Relaxed structures: Fm-3m Pt(110) on P63/mmc YSF(10-10)

6 cells of Pt(110) on 1 of YSF(10-10), with [001] along [1-210]; the film is strained by +2.3% and +0.1% in the plane and −1.2% along its normal. The learned potential PET-MAD placed the film on the substrate, for up to three pairs of terminations. DFT then relaxed up to 6 Å on each side of the interface, with the rest of the substrate held and the rest of the film rigid, and the same atoms of each slab alone.

The interface (24 F, 54 Pt, 24 S and 24 Y atoms), relaxed in r2SCAN+rVV10:
126
Lattice="4.0266 0 0 0 16.708 0 0 0 46.08" pbc="T T F"
F 2.008 4.375 6.51
S 0.001 1.467 7.066
Y 4.019 4.144 7.42
S 0.004 6.968 7.37
Y 2.014 0.692 8.589
Y 2.016 8.198 8.569
F 2.014 12.564 8.619
F 2.017 3.252 8.77
S 0.004 15.524 9.495
F 0.003 4.552 9.584
S 0 9.873 9.595
Y 4.026 12.713 9.752
Y 2.012 4.185 10.874
S 2.015 6.934 10.912
F 2.017 13.079 10.965
S 2.013 1.499 11.141
F 4.025 4.122 11.946
Y 0.002 8.441 11.986
F 0.002 12.199 11.96
Y 0.001 16.642 11.999
F 2.013 4.177 13.181
S 2.013 9.796 13.181
Y 2.013 12.531 13.181
S 2.013 15.266 13.181
S 0 1.442 14.344
Y 0 4.177 14.344
S 0 6.912 14.344
F 0 12.531 14.344
Y 2.013 0 15.506
F 2.013 4.177 15.506
Y 2.013 8.354 15.506
F 2.013 12.531 15.506
F 0 4.177 16.669
S 0 9.796 16.669
Y 0 12.531 16.669
S 0 15.266 16.669
S 2.013 1.442 17.831
Y 2.013 4.177 17.831
S 2.013 6.912 17.831
F 2.013 12.531 17.831
Y 0 0 18.993
F 0 4.177 18.993
Y 0 8.354 18.993
F 0 12.531 18.993
F 2.013 4.177 20.156
S 2.013 9.796 20.156
Y 2.013 12.531 20.156
S 2.013 15.266 20.156
S 0 1.442 21.318
Y 0 4.177 21.318
S 0 6.912 21.318
F 0 12.531 21.318
F 2.011 13.441 22.385
Y 2.007 16.559 22.454
F 1.993 4.202 22.551
Y 2.045 8.437 22.613
S 0.056 9.976 23.484
Y 4.007 12.805 23.5
F 3.995 3.492 23.758
S 4.017 15.661 23.985
F 2.027 12.159 24.363
Y 1.97 3.964 24.797
S 1.908 6.596 24.782
F 0.043 12.928 25.631
F 3.945 4.506 26.003
S 1.976 1.587 26.217
Y 1.527 11.46 26.394
F 3.572 10.699 26.485
Y 3.883 6.635 26.758
Y 3.992 16.482 26.803
S 2.008 14.517 27.004
S 1.809 8.63 27.058
Pt 1.931 1.794 28.585
Pt 1.923 4.533 28.761
Pt 1.923 12.968 28.822
Pt 1.907 7.259 28.883
Pt 1.882 10.05 28.929
Pt 1.94 15.767 28.919
Pt 3.94 3.171 29.939
Pt 3.951 0.459 30.048
Pt 3.926 5.86 30.041
Pt 3.924 11.534 30.061
Pt 3.917 8.7 30.173
Pt 3.947 14.33 30.16
Pt 1.931 1.823 31.35
Pt 1.923 4.557 31.516
Pt 1.924 7.312 31.519
Pt 1.918 10.151 31.542
Pt 1.925 12.915 31.501
Pt 1.935 15.752 31.537
Pt 3.944 0.421 32.842
Pt 3.941 3.16 32.806
Pt 3.94 5.956 32.852
Pt 3.937 8.745 32.894
Pt 3.937 11.542 32.86
Pt 3.941 14.329 32.887
Pt 1.925 1.788 34.239
Pt 1.925 4.573 34.239
Pt 1.925 7.358 34.239
Pt 1.925 10.142 34.239
Pt 1.925 12.927 34.239
Pt 1.925 15.712 34.239
Pt 3.939 0.395 35.581
Pt 3.939 3.179 35.581
Pt 3.939 5.964 35.581
Pt 3.939 8.749 35.581
Pt 3.939 11.533 35.581
Pt 3.939 14.318 35.581
Pt 1.928 1.786 36.93
Pt 1.928 4.571 36.93
Pt 1.928 7.356 36.93
Pt 1.928 10.14 36.93
Pt 1.928 12.925 36.93
Pt 1.928 15.71 36.93
Pt 3.947 0.391 38.442
Pt 3.947 3.176 38.442
Pt 3.947 5.961 38.442
Pt 3.947 8.745 38.442
Pt 3.947 11.53 38.442
Pt 3.947 14.315 38.442
Pt 1.935 1.782 39.561
Pt 1.935 4.566 39.561
Pt 1.935 7.351 39.561
Pt 1.935 10.136 39.561
Pt 1.935 12.92 39.561
Pt 1.935 15.705 39.561

The slab of P63/mmc YSF(10-10) alone (24 F, 24 S and 24 Y atoms), relaxed in r2SCAN+rVV10:
72
Lattice="4.0266 0 0 0 16.708 0 0 0 34.56" pbc="T T F"
F 2.008 4.375 6.539
S 0.001 1.467 7.095
Y 4.019 4.144 7.449
S 0.004 6.968 7.399
Y 2.014 0.692 8.618
Y 2.016 8.198 8.598
F 2.014 12.564 8.647
F 2.017 3.252 8.799
S 0.004 15.524 9.524
F 0.003 4.552 9.613
S 0 9.873 9.623
Y 4.026 12.713 9.781
Y 2.012 4.185 10.903
S 2.015 6.934 10.941
F 2.017 13.079 10.993
S 2.013 1.499 11.17
F 4.025 4.122 11.975
Y 0.002 8.441 12.015
F 0.002 12.199 11.989
Y 0.001 16.642 12.028
F 2.013 4.177 13.21
S 2.013 9.796 13.21
Y 2.013 12.531 13.21
S 2.013 15.266 13.21
S 0 1.442 14.373
Y 0 4.177 14.373
S 0 6.912 14.373
F 0 12.531 14.373
Y 2.013 0 15.535
F 2.013 4.177 15.535
Y 2.013 8.354 15.535
F 2.013 12.531 15.535
F 0 4.177 16.697
S 0 9.796 16.697
Y 0 12.531 16.697
S 0 15.266 16.697
S 2.013 1.442 17.86
Y 2.013 4.177 17.86
S 2.013 6.912 17.86
F 2.013 12.531 17.86
Y 0 0 19.022
F 0 4.177 19.022
Y 0 8.354 19.022
F 0 12.531 19.022
F 2.013 4.177 20.184
S 2.013 9.796 20.184
Y 2.013 12.531 20.184
S 2.013 15.266 20.184
S 0 1.442 21.347
Y 0 4.177 21.347
S 0 6.912 21.347
F 0 12.531 21.347
Y 2.013 0.088 22.545
Y 2.013 8.289 22.533
F 2.013 3.856 22.563
F 2.014 12.491 22.572
S 4.026 9.861 23.392
F 4.024 4.72 23.55
Y 0.001 12.546 23.643
S 4.026 15.286 23.625
Y 2.013 4.362 24.767
S 2.01 1.515 24.925
F 2.018 12.892 24.924
S 2.013 7.17 25.02
F 0.008 11.637 25.759
F 4.025 4.204 25.883
Y 0.001 9.038 25.941
Y 4.022 16.556 25.965
Y 1.998 12.495 27.093
S 2.007 15.292 27.125
S 2.015 9.818 27.457
F 4.013 12.721 28.01

The strained slab of Fm-3m Pt(110) alone (54 Pt atoms), relaxed in r2SCAN+rVV10:
54
Lattice="4.0266 0 0 0 16.708 0 0 0 24" pbc="T T F"
Pt 1.944 1.841 6.695
Pt 1.944 4.625 6.695
Pt 1.944 7.41 6.695
Pt 1.944 10.194 6.696
Pt 1.944 12.979 6.695
Pt 1.944 15.764 6.695
Pt 3.955 0.44 7.789
Pt 3.955 3.225 7.79
Pt 3.955 6.01 7.789
Pt 3.955 8.794 7.79
Pt 3.955 11.579 7.79
Pt 3.955 14.364 7.789
Pt 1.936 1.798 9.321
Pt 1.936 4.583 9.321
Pt 1.936 7.368 9.321
Pt 1.936 10.153 9.321
Pt 1.936 12.937 9.321
Pt 1.936 15.722 9.321
Pt 3.947 0.397 10.632
Pt 3.947 3.182 10.632
Pt 3.947 5.966 10.632
Pt 3.947 8.751 10.632
Pt 3.947 11.536 10.632
Pt 3.947 14.32 10.631
Pt 1.933 1.791 12.014
Pt 1.933 4.575 12.014
Pt 1.933 7.36 12.014
Pt 1.933 10.145 12.014
Pt 1.933 12.93 12.014
Pt 1.933 15.714 12.014
Pt 3.947 0.397 13.356
Pt 3.947 3.182 13.356
Pt 3.947 5.967 13.356
Pt 3.947 8.751 13.356
Pt 3.947 11.536 13.356
Pt 3.947 14.321 13.356
Pt 1.935 1.789 14.706
Pt 1.935 4.573 14.706
Pt 1.935 7.358 14.706
Pt 1.935 10.143 14.706
Pt 1.935 12.927 14.706
Pt 1.935 15.712 14.706
Pt 3.954 0.394 16.217
Pt 3.954 3.179 16.217
Pt 3.954 5.963 16.217
Pt 3.954 8.748 16.217
Pt 3.954 11.533 16.217
Pt 3.954 14.317 16.217
Pt 1.942 1.784 17.337
Pt 1.942 4.569 17.337
Pt 1.942 7.353 17.337
Pt 1.942 10.138 17.337
Pt 1.942 12.923 17.337
Pt 1.942 15.707 17.337
